Relaxed structures from a DFT study of the aqueous cleavage of the Al-N bond of [Al(OH)3-NH2]⁻ (a cluster model of AlN in an alkali) by HCl; 3 further explicit waters, its parts already together

They can include metastable forms and fragments. Learned potentials proposed many of the starting structures.

The reactants' complex (1 Al, 1 Cl, 12 H, 1 N and 6 O atoms, charge -1, singlet), relaxed in B3LYP-D4 in a continuum of water:
21
pbc="F F F"
O -1.279 -2.612 1.288
Al -0.751 -1.084 0.634
O -1.87 0.261 0.759
O 0.874 -0.726 1.21
N -0.59 -1.232 -1.298
Cl 0.78 1.365 -2.794
O -0.755 2.547 -0.29
O 1.218 2.011 1.671
O 2.718 -0.247 -0.821
H -2.208 -2.858 1.184
H -2.206 0.491 1.636
H 1.255 -1.304 1.885
H 0.022 -2.009 -1.572
H -0.2 -0.384 -1.755
H -1.497 -1.41 -1.743
H -1.219 1.744 0.055
H -0.287 2.228 -1.094
H 1.144 1.034 1.581
H 0.576 2.338 1.003
H 2.187 0.282 -1.453
H 2.09 -0.436 -0.086

The products' complex (1 Al, 1 Cl, 12 H, 1 N and 6 O atoms, charge -1, singlet), relaxed in B3LYP-D4 in a continuum of water:
21
pbc="F F F"
O 1.54 -0.818 -1.696
Al -0.092 -1.032 -1.06
O -1.158 0.159 -1.804
O -0.102 -0.822 0.675
N -2.529 -1.026 2.026
Cl -0.803 -3.058 -1.586
O -0.016 2.666 -1.455
O 1.515 0.921 1.855
O 2.48 1.565 -0.683
H 0.889 2.39 -1.19
H -1.357 0.05 -2.744
H -0.972 -0.902 1.158
H -3.192 -0.318 1.704
H -2.977 -1.933 1.875
H -2.447 -0.908 3.039
H 2.184 -1.517 -1.518
H -0.477 1.805 -1.601
H 2.134 0.411 2.397
H 0.902 0.24 1.445
H 2.252 1.422 0.264
H 2.224 0.705 -1.101

An intermediate (1 Al, 1 Cl, 12 H, 1 N and 6 O atoms, charge -1, singlet), relaxed in B3LYP-D4 in a continuum of water:
21
pbc="F F F"
O 0.947 -0.171 1.703
Al -0.202 -0.779 0.474
O 0.064 -2.37 -0.298
O -1.611 0.212 0.001
N 0.905 0.106 -0.987
Cl -1.544 -1.868 2.267
O -0.68 -2.386 -2.896
O -0.931 2.874 0.089
O 1.423 2.459 1.6
H 0.718 -0.433 2.605
H -0.368 -3.096 0.172
H -2.394 0.04 0.542
H 1.871 -0.233 -1.004
H 0.52 -0.069 -1.92
H 0.952 1.122 -0.874
H -0.426 -2.394 -1.934
H -1.459 -1.813 -2.936
H -1.232 1.932 0.046
H -0.09 2.82 0.593
H 1.291 1.47 1.656
H 2.247 2.575 1.103

A reactant or product on its own (1 Al, 1 Cl, 3 H and 3 O atoms, charge -1, singlet), relaxed in B3LYP-D4 in a continuum of water:
8
pbc="F F F"
O 0.469 1.179 -1.228
Al 0.142 -0.041 -0.009
O 0.853 -1.503 -0.663
O -1.556 -0.315 0.352
Cl 1.149 0.537 1.885
H 0.217 2.091 -1.033
H 0.755 -2.317 -0.151
H -2.028 0.368 0.848
